Relaxed point defects in BaLu2Se4 (Pnma)

Each is one defect in a periodic cell, named by the atoms that it adds and removes. Nearby atoms may have rearranged, and its site needn't be the most stable one. Unless it was free, the lattice is the bulk crystal's, which may come from another functional.

One Se vacancy (Ba12Lu24Se47, charge +2), relaxed in r2SCAN:
83
Lattice="0 -12.3621 0 -12.6883 0 0 0 0 -14.9248" pbc="T T T"
Se -4.778 -11.333 -14.577
Se -4.769 -7.206 -14.576
Se -4.768 -3.096 -14.577
Se -1.08 -11.331 -13.808
Se -1.069 -7.217 -13.726
Se -1.066 -3.084 -13.727
Lu -7.345 -11.33 -13.476
Lu -7.333 -7.196 -13.464
Lu -7.331 -3.105 -13.463
Lu -11.896 -9.286 -13.329
Lu -11.883 -5.149 -13.28
Lu -11.895 -1.011 -13.329
Se -10.07 -11.332 -12.59
Se -10.071 -7.218 -12.593
Se -10.071 -3.084 -12.596
Ba -3.315 -9.262 -12.498
Ba -3.313 -1.043 -12.498
Ba -3.302 -5.152 -12.443
Se -6.664 -9.264 -11.715
Se -6.642 -5.15 -11.694
Se -6.662 -1.034 -11.715
Se -0.288 -5.15 -10.662
Se -0.241 -9.346 -10.64
Se -0.241 -0.953 -10.638
Ba -9.582 -9.22 -10.046
Ba -9.582 -1.083 -10.046
Se -3.863 -11.332 -9.885
Ba -9.63 -5.151 -9.945
Se -3.724 -7.244 -9.787
Se -3.723 -3.058 -9.785
Lu -1.32 -11.33 -9.066
Lu -5.624 -9.232 -9.096
Lu -5.533 -5.151 -9.093
Lu -5.624 -1.07 -9.097
Lu -0.991 -7.225 -8.947
Lu -0.988 -3.074 -8.946
Se -7.553 -11.331 -8.578
Se -7.435 -7.19 -8.598
Se -7.434 -3.111 -8.598
Se -11.103 -7.267 -7.811
Se -11.102 -3.035 -7.808
Se -1.42 -9.368 -7.097
Se -1.534 -5.151 -7.109
Se -1.418 -0.933 -7.096
Se -5.266 -9.281 -6.362
Se -5.267 -1.023 -6.361
Se -5.268 -5.152 -6.339
Lu -11.64 -5.153 -6.037
Lu -7.122 -11.332 -5.835
Lu -11.703 -9.06 -5.758
Lu -7.136 -7.202 -5.839
Lu -7.136 -3.1 -5.839
Lu -11.702 -1.24 -5.757
Se -8.987 -9.288 -5.155
Se -8.987 -1.013 -5.154
Se -8.95 -5.152 -5.108
Ba -3.06 -11.332 -4.975
Ba -3.063 -7.214 -5.004
Ba -3.065 -3.089 -5.005
Se -12.306 -11.331 -4.301
Se -12.405 -7.089 -4.167
Se -12.407 -3.214 -4.171
Se -6.036 -11.334 -3.242
Se -6.036 -7.218 -3.249
Se -6.037 -3.087 -3.249
Ba -9.379 -11.331 -2.454
Se -2.595 -9.273 -2.37
Ba -9.385 -7.196 -2.436
Se -2.623 -5.153 -2.359
Ba -9.385 -3.103 -2.436
Se -2.593 -1.032 -2.371
Lu -0.781 -11.335 -1.635
Lu -5.332 -9.27 -1.497
Lu -0.84 -7.204 -1.543
Lu -5.336 -5.152 -1.5
Lu -0.839 -3.107 -1.545
Lu -5.33 -1.034 -1.498
Se -11.627 -9.26 -1.155
Se -11.628 -1.045 -1.155
Se -11.636 -5.153 -1.095
Se -7.898 -9.264 -0.376
Se -7.901 -5.15 -0.377
Se -7.896 -1.036 -0.376

One Ba vacancy (Ba11Lu24Se48, charge -2), relaxed in r2SCAN:
83
Lattice="0 -12.3621 0 -12.6883 0 0 0 0 -14.9248" pbc="T T T"
Se -4.801 -11.334 -14.537
Se -4.797 -7.203 -14.544
Se -4.8 -3.102 -14.547
Se -1.076 -11.332 -13.846
Se -1.072 -7.199 -13.781
Se -1.07 -3.102 -13.783
Lu -7.36 -11.332 -13.444
Lu -7.358 -7.209 -13.45
Lu -7.359 -3.094 -13.447
Lu -11.913 -9.279 -13.314
Lu -11.9 -5.148 -13.288
Lu -11.912 -1.015 -13.317
Se -10.085 -11.331 -12.572
Se -10.083 -7.215 -12.573
Se -10.086 -3.086 -12.573
Ba -3.289 -9.278 -12.478
Ba -3.299 -5.153 -12.452
Ba -3.289 -1.031 -12.476
Se -6.672 -9.267 -11.692
Se -6.667 -5.152 -11.694
Se -6.672 -1.033 -11.694
Se -0.319 -9.277 -10.71
Se -0.317 -5.151 -10.682
Se -0.318 -1.025 -10.709
Se -3.751 -11.332 -9.861
Ba -9.646 -9.272 -9.928
Ba -9.647 -5.151 -9.936
Ba -9.645 -1.032 -9.93
Se -3.742 -7.215 -9.833
Se -3.742 -3.093 -9.832
Lu -5.556 -9.283 -9.063
Lu -5.547 -5.154 -9.069
Lu -5.553 -1.025 -9.066
Lu -1.045 -11.332 -8.903
Lu -1.013 -7.233 -8.912
Lu -1.012 -3.069 -8.912
Se -7.428 -11.335 -8.589
Se -7.426 -7.2 -8.621
Se -7.422 -3.103 -8.619
Se -11.124 -11.333 -7.859
Se -11.114 -7.202 -7.837
Se -11.114 -3.102 -7.838
Se -1.55 -9.28 -7.116
Se -1.571 -5.151 -7.067
Se -1.549 -1.023 -7.115
Se -5.256 -9.271 -6.351
Se -5.257 -1.032 -6.354
Se -5.24 -5.152 -6.32
Lu -11.694 -9.294 -5.992
Lu -11.681 -5.153 -5.981
Lu -11.693 -1.01 -5.992
Lu -7.101 -7.238 -5.867
Lu -7.102 -3.065 -5.864
Lu -7.023 -11.331 -5.811
Se -8.939 -9.272 -5.147
Se -8.938 -5.152 -5.124
Se -8.938 -1.029 -5.147
Ba -3.035 -7.392 -4.968
Ba -3.035 -2.913 -4.968
Se -12.289 -11.334 -4.235
Se -12.363 -7.221 -4.23
Se -12.362 -3.083 -4.231
Se -6.092 -11.333 -3.182
Se -6.032 -7.219 -3.228
Se -6.032 -3.09 -3.225
Ba -9.396 -11.33 -2.5
Ba -9.394 -7.224 -2.497
Ba -9.394 -3.076 -2.498
Se -2.601 -5.154 -2.372
Se -2.612 -9.236 -2.231
Se -2.608 -1.073 -2.231
Lu -0.847 -11.335 -1.743
Lu -0.793 -7.224 -1.615
Lu -0.793 -3.09 -1.617
Lu -5.33 -9.29 -1.495
Lu -5.321 -5.155 -1.493
Lu -5.327 -1.014 -1.497
Se -11.611 -9.276 -1.136
Se -11.598 -5.155 -1.119
Se -11.614 -1.03 -1.139
Se -7.911 -9.265 -0.361
Se -7.907 -5.151 -0.384
Se -7.908 -1.039 -0.362

One Lu vacancy (Ba12Lu23Se48, charge -3), relaxed in r2SCAN:
83
Lattice="0 -12.3621 0 -12.6883 0 0 0 0 -14.9248" pbc="T T T"
Se -4.769 -11.333 -14.487
Se -4.771 -7.216 -14.536
Se -4.772 -3.086 -14.538
Se -1.078 -11.329 -13.814
Se -1.076 -7.215 -13.796
Se -1.075 -3.084 -13.795
Lu -7.343 -7.227 -13.46
Lu -7.342 -3.075 -13.458
Lu -7.355 -11.328 -13.44
Lu -11.898 -9.275 -13.316
Lu -11.904 -5.147 -13.293
Lu -11.899 -1.016 -13.317
Se -10.088 -11.33 -12.565
Se -10.086 -7.215 -12.577
Se -10.088 -3.083 -12.578
Ba -3.305 -9.272 -12.421
Ba -3.305 -5.152 -12.444
Ba -3.305 -1.033 -12.419
Se -6.646 -9.247 -11.714
Se -6.669 -5.152 -11.702
Se -6.648 -1.048 -11.717
Se -0.306 -9.279 -10.702
Se -0.326 -5.149 -10.701
Se -0.306 -1.021 -10.702
Ba -9.591 -9.298 -9.896
Ba -9.635 -5.15 -9.933
Ba -9.591 -1.005 -9.897
Se -3.719 -11.331 -9.799
Se -3.748 -7.214 -9.837
Se -3.748 -3.092 -9.835
Lu -5.554 -5.153 -9.057
Lu -5.606 -9.335 -8.995
Lu -5.603 -0.971 -9
Lu -0.994 -11.332 -8.911
Lu -1.031 -7.227 -8.943
Lu -1.03 -3.074 -8.942
Se -7.421 -11.333 -8.635
Se -7.436 -7.196 -8.606
Se -7.433 -3.105 -8.603
Se -11.146 -7.2 -7.858
Se -11.145 -3.1 -7.859
Se -11.119 -11.331 -7.818
Se -1.538 -9.266 -7.093
Se -1.556 -5.151 -7.11
Se -1.537 -1.034 -7.091
Se -5.21 -9.154 -6.344
Se -5.305 -5.149 -6.315
Se -5.214 -1.146 -6.346
Lu -11.647 -5.149 -5.986
Lu -11.624 -1.048 -5.95
Lu -11.626 -9.253 -5.95
Lu -7.134 -7.295 -5.831
Lu -7.137 -3.005 -5.827
Ba -3.249 -11.331 -5.064
Se -9.041 -9.127 -5.072
Se -8.949 -5.153 -5.115
Se -9.042 -1.169 -5.069
Ba -3.077 -7.2 -5.012
Ba -3.077 -3.099 -5.013
Se -12.404 -11.333 -4.256
Se -12.429 -7.176 -4.237
Se -12.431 -3.123 -4.237
Se -5.962 -11.331 -3.18
Se -6.024 -7.207 -3.195
Se -6.02 -3.098 -3.194
Ba -9.24 -11.329 -2.741
Ba -9.403 -7.204 -2.499
Ba -9.402 -3.094 -2.5
Se -2.596 -9.278 -2.349
Se -2.606 -5.152 -2.309
Se -2.594 -1.026 -2.35
Lu -0.76 -11.335 -1.666
Lu -0.787 -7.234 -1.638
Lu -0.788 -3.074 -1.636
Lu -5.333 -9.32 -1.489
Lu -5.331 -5.153 -1.468
Lu -5.331 -0.981 -1.493
Se -11.585 -9.283 -1.146
Se -11.623 -5.151 -1.121
Se -11.586 -1.021 -1.147
Se -7.911 -9.282 -0.382
Se -7.904 -5.15 -0.366
Se -7.907 -1.018 -0.379

One Lu vacancy (Ba12Lu23Se48, charge -2, atomic moments summing to 0.6 μB), relaxed in r2SCAN:
83
Lattice="0 -12.3621 0 -12.6883 0 0 0 0 -14.9248" pbc="T T T"
Se -4.767 -11.333 -14.491
Se -4.783 -7.226 -14.529
Se -4.783 -3.079 -14.531
Se -1.078 -11.329 -13.815
Se -1.074 -7.217 -13.793
Se -1.074 -3.081 -13.792
Lu -7.36 -11.332 -13.465
Lu -7.352 -7.226 -13.447
Lu -7.352 -3.074 -13.447
Lu -11.898 -9.278 -13.324
Lu -11.907 -5.147 -13.299
Lu -11.899 -1.013 -13.324
Se -10.082 -11.33 -12.555
Se -10.088 -7.214 -12.574
Se -10.088 -3.083 -12.575
Ba -3.302 -5.152 -12.461
Ba -3.298 -9.273 -12.43
Ba -3.296 -1.031 -12.43
Se -6.662 -9.286 -11.685
Se -6.668 -5.149 -11.701
Se -6.66 -1.016 -11.687
Se -0.313 -9.277 -10.704
Se -0.326 -5.151 -10.702
Se -0.313 -1.02 -10.702
Ba -9.637 -9.265 -9.906
Ba -9.639 -5.149 -9.933
Ba -9.634 -1.032 -9.907
Se -3.715 -11.331 -9.799
Se -3.728 -7.188 -9.843
Se -3.731 -3.107 -9.84
Lu -5.557 -5.151 -9.064
Lu -5.527 -9.262 -9.01
Lu -5.53 -1.033 -9.008
Lu -0.991 -11.328 -8.915
Lu -1.015 -7.222 -8.938
Lu -1.016 -3.081 -8.943
Se -7.353 -11.323 -8.708
Se -7.428 -7.203 -8.604
Se -7.428 -3.093 -8.603
Se -11.103 -11.335 -7.818
Se -11.14 -7.196 -7.85
Se -11.143 -3.102 -7.849
Se -1.547 -9.268 -7.094
Se -1.568 -5.15 -7.11
Se -1.551 -1.032 -7.094
Se -5.254 -9.183 -6.349
Se -5.306 -5.155 -6.322
Se -5.242 -1.116 -6.346
Lu -11.668 -5.151 -5.983
Lu -11.631 -9.248 -5.946
Lu -11.633 -1.051 -5.946
Lu -7.16 -7.276 -5.821
Lu -7.157 -3.026 -5.822
Se -9.042 -9.136 -5.08
Se -8.963 -5.15 -5.119
Se -9.042 -1.171 -5.079
Ba -3.218 -11.326 -5.042
Ba -3.075 -7.204 -5
Ba -3.075 -3.098 -5.002
Se -12.402 -11.331 -4.258
Se -12.431 -7.18 -4.234
Se -12.433 -3.121 -4.235
Se -5.963 -11.337 -3.191
Se -6.021 -7.209 -3.196
Se -6.022 -3.101 -3.194
Ba -9.244 -11.329 -2.738
Ba -9.402 -7.206 -2.499
Ba -9.402 -3.099 -2.495
Se -2.598 -9.276 -2.344
Se -2.611 -5.152 -2.304
Se -2.599 -1.029 -2.345
Lu -0.758 -11.336 -1.665
Lu -0.786 -7.232 -1.632
Lu -0.786 -3.076 -1.629
Lu -5.333 -9.322 -1.491
Lu -5.331 -5.154 -1.464
Lu -5.331 -0.983 -1.489
Se -11.584 -9.284 -1.151
Se -11.584 -1.021 -1.15
Se -11.62 -5.153 -1.123
Se -7.911 -9.279 -0.374
Se -7.911 -1.025 -0.376
Se -7.902 -5.153 -0.349

One interstitial Se atom (Ba12Lu24Se49, charge -2), relaxed in r2SCAN:
85
Lattice="0 -12.3621 0 -12.6883 0 0 0 0 -14.9248" pbc="T T T"
Se -4.724 -3.093 -14.708
Se -4.811 -11.306 -14.616
Se -4.812 -7.24 -14.616
Se -1.069 -11.319 -13.842
Se -1.071 -7.223 -13.84
Se -1.07 -3.091 -13.835
Lu -7.422 -11.29 -13.545
Lu -7.421 -7.252 -13.546
Lu -11.921 -9.268 -13.343
Lu -11.89 -5.129 -13.312
Lu -11.889 -1.048 -13.307
Lu -7.086 -3.09 -13.173
Se -10.141 -11.308 -12.63
Se -10.142 -7.231 -12.633
Ba -3.278 -5.23 -12.614
Se -10.051 -3.091 -12.591
Ba -3.278 -0.956 -12.622
Ba -3.317 -9.273 -12.474
Se -6.664 -9.272 -11.767
Se -6.938 -5.453 -11.668
Se -6.942 -0.729 -11.668
Se -4.929 -3.089 -11.176
Se -0.318 -9.272 -10.723
Se -0.371 -5.111 -10.705
Se -0.37 -1.071 -10.703
Ba -9.598 -9.271 -9.979
Se -3.728 -11.358 -9.865
Se -3.728 -7.188 -9.863
Ba -9.68 -5.17 -9.941
Ba -9.68 -1.011 -9.939
Lu -5.515 -5.008 -9.188
Lu -5.514 -1.173 -9.189
Lu -5.569 -9.272 -9.14
Lu -1.014 -11.333 -8.968
Lu -1.014 -7.212 -8.967
Lu -1.001 -3.092 -8.835
Se -7.407 -11.329 -8.616
Se -7.406 -7.214 -8.617
Se -7.527 -3.091 -8.579
Se -3.63 -3.092 -8.403
Se -11.104 -11.309 -7.858
Se -11.104 -7.235 -7.86
Se -11.109 -3.092 -7.792
Se -1.562 -9.272 -7.112
Se -1.44 -5.272 -7.021
Se -1.44 -0.912 -7.022
Se -5.272 -9.272 -6.375
Se -5.342 -5.223 -6.329
Se -5.343 -0.962 -6.33
Lu -11.672 -9.272 -6.012
Lu -11.617 -5.174 -5.96
Lu -11.617 -1.01 -5.961
Lu -7.16 -11.314 -5.886
Lu -7.161 -7.231 -5.888
Lu -7.118 -3.092 -5.867
Se -8.977 -9.272 -5.094
Se -8.932 -5.152 -5.09
Ba -3.074 -3.092 -5.149
Se -8.931 -1.031 -5.089
Ba -3.079 -11.333 -5.023
Ba -3.078 -7.214 -5.023
Se -12.347 -11.312 -4.234
Se -12.346 -7.235 -4.233
Se -12.352 -3.092 -4.243
Se -6.042 -11.321 -3.262
Se -6.044 -7.229 -3.261
Se -6.037 -3.093 -3.273
Ba -9.389 -11.36 -2.489
Ba -9.39 -7.181 -2.488
Se -2.602 -9.274 -2.386
Se -2.61 -5.162 -2.396
Ba -9.363 -3.09 -2.435
Se -2.611 -1.024 -2.394
Lu -0.785 -11.344 -1.662
Lu -0.785 -7.213 -1.661
Lu -0.805 -3.095 -1.677
Lu -5.336 -9.273 -1.54
Lu -5.374 -5.156 -1.531
Lu -5.375 -1.03 -1.529
Se -11.611 -9.275 -1.169
Se -11.618 -5.148 -1.149
Se -11.616 -1.038 -1.145
Se -7.94 -9.272 -0.485
Se -7.885 -5.107 -0.357
Se -7.885 -1.076 -0.356

One interstitial Se atom (Ba12Lu24Se49, charge -1, atomic moments summing to 0.6 μB), relaxed in r2SCAN:
85
Lattice="0 -12.3621 0 -12.6883 0 0 0 0 -14.9248" pbc="T T T"
Se -4.831 -11.302 -14.619
Se -4.83 -7.244 -14.619
Se -4.802 -3.093 -14.646
Se -1.068 -11.31 -13.838
Se -1.07 -7.231 -13.836
Se -1.087 -3.09 -13.836
Lu -7.416 -11.305 -13.516
Lu -7.416 -7.237 -13.516
Lu -7.317 -3.09 -13.41
Lu -11.906 -9.267 -13.336
Lu -11.912 -5.14 -13.318
Lu -11.911 -1.035 -13.314
Ba -3.291 -5.247 -12.651
Ba -3.292 -0.939 -12.657
Se -10.126 -11.32 -12.609
Se -10.126 -7.219 -12.609
Se -10.097 -3.091 -12.607
Ba -3.315 -9.274 -12.48
Se -6.673 -9.271 -11.752
Se -6.849 -5.28 -11.737
Se -6.85 -0.9 -11.736
Se -4.59 -3.091 -10.904
Se -0.319 -9.271 -10.723
Se -0.367 -5.115 -10.707
Se -0.365 -1.067 -10.705
Ba -9.615 -9.271 -9.959
Ba -9.656 -5.161 -9.956
Ba -9.655 -1.02 -9.955
Se -3.731 -11.358 -9.867
Se -3.731 -7.188 -9.866
Lu -5.558 -9.273 -9.128
Lu -5.521 -5.06 -9.137
Lu -5.52 -1.122 -9.138
Lu -1.01 -11.333 -8.966
Lu -1.01 -7.21 -8.965
Lu -0.933 -3.091 -8.857
Se -7.406 -11.339 -8.633
Se -7.405 -7.204 -8.635
Se -7.487 -3.091 -8.583
Se -3.621 -3.092 -8.409
Se -11.106 -11.322 -7.86
Se -11.106 -7.223 -7.861
Se -11.085 -3.092 -7.795
Se -1.567 -9.272 -7.117
Se -1.448 -5.244 -7.024
Se -1.448 -0.94 -7.026
Se -5.269 -9.273 -6.372
Se -5.329 -5.214 -6.307
Se -5.329 -0.972 -6.308
Lu -11.677 -9.272 -6.02
Lu -11.62 -5.177 -5.96
Lu -11.619 -1.008 -5.96
Lu -7.157 -11.313 -5.889
Lu -7.158 -7.232 -5.892
Lu -7.124 -3.093 -5.86
Se -8.977 -9.272 -5.119
Se -8.93 -5.158 -5.1
Ba -3.058 -3.092 -5.065
Se -8.929 -1.026 -5.099
Ba -3.069 -11.329 -5.017
Ba -3.069 -7.218 -5.018
Se -12.356 -11.309 -4.24
Se -12.356 -7.237 -4.239
Se -12.357 -3.092 -4.244
Se -6.054 -11.325 -3.267
Se -6.055 -7.223 -3.268
Se -6.04 -3.093 -3.263
Ba -9.407 -11.34 -2.504
Ba -9.407 -7.202 -2.504
Ba -9.397 -3.09 -2.479
Se -2.621 -9.275 -2.374
Se -2.619 -5.165 -2.371
Se -2.619 -1.025 -2.369
Lu -0.789 -11.333 -1.661
Lu -0.789 -7.225 -1.659
Lu -0.8 -3.098 -1.666
Lu -5.371 -9.273 -1.544
Lu -5.374 -5.16 -1.534
Lu -5.375 -1.025 -1.533
Se -11.613 -9.276 -1.162
Se -11.627 -5.153 -1.148
Se -11.627 -1.035 -1.146
Se -7.956 -9.271 -0.449
Se -7.925 -5.139 -0.407
Se -7.924 -1.043 -0.406

One interstitial Ba atom (Ba13Lu24Se48, charge +2), loosely relaxed in r2SCAN:
85
Lattice="0 -12.3621 0 -12.6883 0 0 0 0 -14.9248" pbc="T T T"
Ba -10.093 -3.079 -14.89
Se -4.792 -11.315 -14.576
Se -4.793 -7.194 -14.579
Se -4.659 -3.075 -14.569
Se -1.14 -11.25 -13.798
Se -1.145 -7.262 -13.793
Se -0.919 -3.075 -13.776
Lu -7.345 -11.291 -13.45
Lu -7.341 -7.231 -13.448
Lu -11.887 -9.25 -13.284
Lu -7.049 -3.074 -13.26
Lu -12.061 -5.345 -13.11
Lu -12.058 -0.804 -13.105
Se -10.081 -11.317 -12.561
Se -10.079 -7.189 -12.559
Ba -3.355 -9.257 -12.435
Ba -3.282 -5.156 -12.435
Ba -3.281 -0.998 -12.436
Se -10.049 -3.077 -12.042
Se -6.671 -9.26 -11.693
Se -6.592 -5.216 -11.674
Se -6.593 -0.933 -11.672
Se -0.314 -9.252 -10.69
Se -0.363 -5.154 -10.617
Se -0.365 -0.995 -10.613
Ba -9.639 -9.258 -9.902
Se -3.724 -11.305 -9.813
Se -3.719 -7.21 -9.816
Ba -9.61 -5.194 -9.756
Se -3.733 -3.079 -9.836
Ba -9.612 -0.957 -9.755
Lu -5.528 -9.254 -9.075
Lu -5.503 -5.166 -9.071
Lu -5.503 -0.994 -9.072
Lu -1.033 -11.267 -8.91
Lu -1.031 -7.238 -8.91
Lu -1.053 -3.076 -8.895
Se -7.362 -3.079 -8.667
Se -7.379 -11.29 -8.598
Se -7.384 -7.222 -8.596
Se -11.161 -11.284 -7.798
Se -11.156 -7.229 -7.806
Se -11.172 -3.076 -7.812
Se -1.578 -9.253 -7.054
Se -1.598 -5.148 -7.083
Se -1.594 -1.001 -7.086
Se -5.245 -9.255 -6.327
Se -5.248 -5.159 -6.333
Se -5.249 -0.992 -6.334
Lu -11.735 -5.161 -6.004
Lu -7.035 -3.075 -5.977
Lu -11.736 -0.998 -6
Lu -7.116 -11.277 -5.858
Lu -11.689 -9.251 -5.945
Lu -7.117 -7.234 -5.857
Se -8.941 -5.167 -5.319
Se -8.94 -0.981 -5.324
Se -8.954 -9.255 -5.102
Ba -3.062 -11.314 -4.999
Ba -3.063 -7.197 -4.999
Ba -3.056 -3.076 -5.017
Se -12.388 -11.322 -4.219
Se -12.39 -7.188 -4.213
Se -12.381 -3.08 -4.221
Se -6.01 -3.073 -3.28
Se -6.061 -11.333 -3.233
Se -6.06 -7.18 -3.231
Ba -9.296 -3.069 -3.091
Ba -9.404 -11.317 -2.493
Ba -9.405 -7.19 -2.49
Se -2.673 -9.257 -2.38
Se -2.601 -5.143 -2.377
Se -2.608 -1.011 -2.376
Lu -0.853 -11.248 -1.654
Lu -0.849 -7.276 -1.646
Lu -0.873 -3.075 -1.645
Lu -5.381 -9.256 -1.489
Lu -5.282 -5.141 -1.526
Lu -5.288 -1.003 -1.522
Se -11.628 -9.261 -1.124
Se -11.716 -5.267 -1.139
Se -11.714 -0.882 -1.137
Se -7.947 -9.257 -0.376
Se -7.812 -5.096 -0.362
Se -7.821 -1.058 -0.366

One interstitial Lu atom (Ba12Lu25Se48, charge +3), loosely relaxed in r2SCAN:
85
Lattice="0 -12.3621 0 -12.6883 0 0 0 0 -14.9248" pbc="T T T"
Se -4.806 -11.327 -14.552
Se -4.807 -7.22 -14.553
Se -4.989 -3.091 -14.141
Se -1.033 -11.301 -13.828
Se -1.034 -7.241 -13.828
Lu -7.773 -3.083 -13.822
Se -1.066 -3.093 -13.805
Lu -7.414 -11.214 -13.558
Lu -7.413 -7.324 -13.557
Lu -11.855 -9.268 -13.338
Lu -11.879 -5.178 -13.331
Lu -11.88 -1.002 -13.333
Se -10.071 -11.333 -12.591
Se -10.068 -7.21 -12.588
Ba -3.283 -9.272 -12.5
Ba -3.105 -5.285 -12.511
Se -10.139 -3.091 -12.494
Ba -3.104 -0.903 -12.513
Se -6.677 -9.27 -11.729
Se -6.783 -5.404 -11.67
Se -6.793 -0.783 -11.68
Lu -5.804 -3.091 -11.284
Se -0.292 -9.273 -10.723
Se -0.277 -5.168 -10.704
Se -0.277 -1.014 -10.704
Ba -9.649 -9.272 -9.953
Ba -9.655 -5.185 -9.897
Ba -9.655 -0.998 -9.898
Se -3.696 -11.285 -9.84
Se -3.694 -7.262 -9.838
Se -3.666 -3.093 -9.834
Lu -5.542 -9.272 -9.098
Lu -0.958 -11.311 -8.945
Lu -0.957 -7.234 -8.945
Lu -5.449 -5.415 -8.872
Lu -0.865 -3.092 -8.943
Lu -5.449 -0.772 -8.872
Se -7.189 -3.091 -8.777
Se -7.409 -11.303 -8.551
Se -7.413 -7.244 -8.55
Se -11.102 -11.323 -7.835
Se -11.102 -7.222 -7.835
Se -11.046 -3.093 -7.831
Se -1.556 -9.272 -7.106
Se -1.555 -5.134 -7.141
Se -1.557 -1.05 -7.141
Se -5.238 -9.273 -6.337
Se -5.239 -5.154 -6.227
Se -5.241 -1.031 -6.229
Lu -11.687 -9.273 -6
Lu -11.68 -5.167 -5.997
Lu -11.68 -1.018 -5.998
Lu -7.123 -11.297 -5.791
Lu -7.12 -7.245 -5.792
Lu -7.098 -3.093 -5.818
Se -8.929 -5.142 -5.19
Se -8.927 -1.042 -5.19
Se -8.951 -9.269 -5.139
Ba -3.008 -11.329 -4.984
Ba -3.007 -7.217 -4.984
Ba -2.988 -3.093 -4.956
Se -12.385 -11.341 -4.256
Se -12.384 -7.207 -4.255
Se -12.38 -3.093 -4.265
Se -6.014 -11.348 -3.218
Se -6.015 -7.2 -3.218
Se -6.02 -3.093 -3.18
Ba -9.452 -11.324 -2.563
Ba -9.451 -7.213 -2.562
Ba -9.458 -3.09 -2.615
Se -2.595 -9.274 -2.358
Se -2.631 -5.136 -2.283
Se -2.629 -1.051 -2.284
Lu -0.779 -11.336 -1.647
Lu -0.778 -7.217 -1.646
Lu -0.772 -3.096 -1.628
Lu -5.285 -9.274 -1.516
Lu -5.329 -5.191 -1.473
Lu -5.326 -0.992 -1.476
Se -11.604 -9.273 -1.172
Se -11.605 -5.148 -1.151
Se -11.605 -1.037 -1.152
Se -7.926 -9.269 -0.489
Se -7.965 -5.207 -0.478
Se -7.964 -0.97 -0.484

One interstitial Lu atom (Ba12Lu25Se48, charge +2, atomic moments summing to 0.6 μB), loosely relaxed in r2SCAN:
85
Lattice="0 -12.3621 0 -12.6883 0 0 0 0 -14.9248" pbc="T T T"
Se -4.785 -11.322 -14.562
Se -4.784 -7.226 -14.561
Se -5.02 -3.091 -14.253
Lu -7.819 -3.102 -13.899
Se -1.046 -11.304 -13.824
Se -1.044 -7.238 -13.826
Se -1.079 -3.092 -13.807
Lu -7.395 -11.211 -13.545
Lu -7.395 -7.333 -13.547
Lu -11.862 -9.272 -13.325
Lu -11.897 -5.175 -13.322
Lu -11.899 -1.006 -13.324
Se -10.071 -11.338 -12.597
Se -10.07 -7.209 -12.597
Ba -3.293 -9.273 -12.479
Ba -3.172 -5.258 -12.5
Se -10.144 -3.09 -12.494
Ba -3.172 -0.927 -12.501
Se -6.674 -9.268 -11.703
Se -6.654 -5.579 -11.584
Se -6.646 -0.59 -11.575
Lu -6.094 -3.085 -11.305
Se -0.291 -9.272 -10.713
Se -0.3 -5.167 -10.708
Se -0.299 -1.015 -10.709
Ba -9.643 -9.272 -9.962
Ba -9.649 -5.197 -9.92
Se -3.755 -3.093 -9.92
Ba -9.646 -0.984 -9.92
Se -3.669 -11.263 -9.793
Se -3.671 -7.282 -9.796
Lu -5.556 -9.272 -9.078
Lu -0.916 -3.091 -8.963
Lu -0.95 -11.315 -8.937
Lu -0.951 -7.23 -8.939
Lu -5.451 -5.406 -8.924
Lu -5.449 -0.775 -8.917
Se -7.259 -3.089 -8.754
Se -7.422 -11.292 -8.516
Se -7.423 -7.252 -8.52
Se -11.064 -3.092 -7.863
Se -11.089 -11.325 -7.83
Se -11.091 -7.22 -7.83
Se -1.542 -9.271 -7.099
Se -1.564 -5.13 -7.141
Se -1.567 -1.052 -7.141
Se -5.215 -9.273 -6.323
Se -5.237 -5.137 -6.258
Se -5.237 -1.046 -6.254
Lu -11.68 -9.274 -5.992
Lu -11.678 -5.147 -6.008
Lu -11.679 -1.036 -6.009
Lu -7.094 -11.302 -5.775
Lu -7.092 -7.241 -5.78
Lu -7.104 -3.091 -5.815
Se -8.93 -5.144 -5.188
Se -8.931 -1.038 -5.186
Se -8.941 -9.271 -5.143
Ba -3.002 -11.335 -4.987
Ba -3.002 -7.209 -4.986
Ba -2.988 -3.092 -4.959
Se -12.368 -11.352 -4.257
Se -12.367 -7.195 -4.258
Se -12.36 -3.091 -4.256
Se -5.98 -11.354 -3.223
Se -5.98 -7.195 -3.225
Se -6.015 -3.095 -3.195
Ba -9.439 -11.318 -2.559
Ba -9.44 -7.225 -2.563
Ba -9.418 -3.092 -2.582
Se -2.584 -9.274 -2.369
Se -2.61 -5.135 -2.302
Se -2.611 -1.048 -2.302
Lu -0.772 -11.338 -1.646
Lu -0.772 -7.213 -1.648
Lu -0.762 -3.093 -1.628
Lu -5.285 -9.274 -1.517
Lu -5.315 -5.167 -1.453
Lu -5.318 -1.021 -1.454
Se -11.605 -9.274 -1.153
Se -11.599 -5.149 -1.141
Se -11.598 -1.037 -1.143
Se -7.917 -9.273 -0.495
Se -7.948 -5.287 -0.495
Se -7.947 -0.905 -0.487
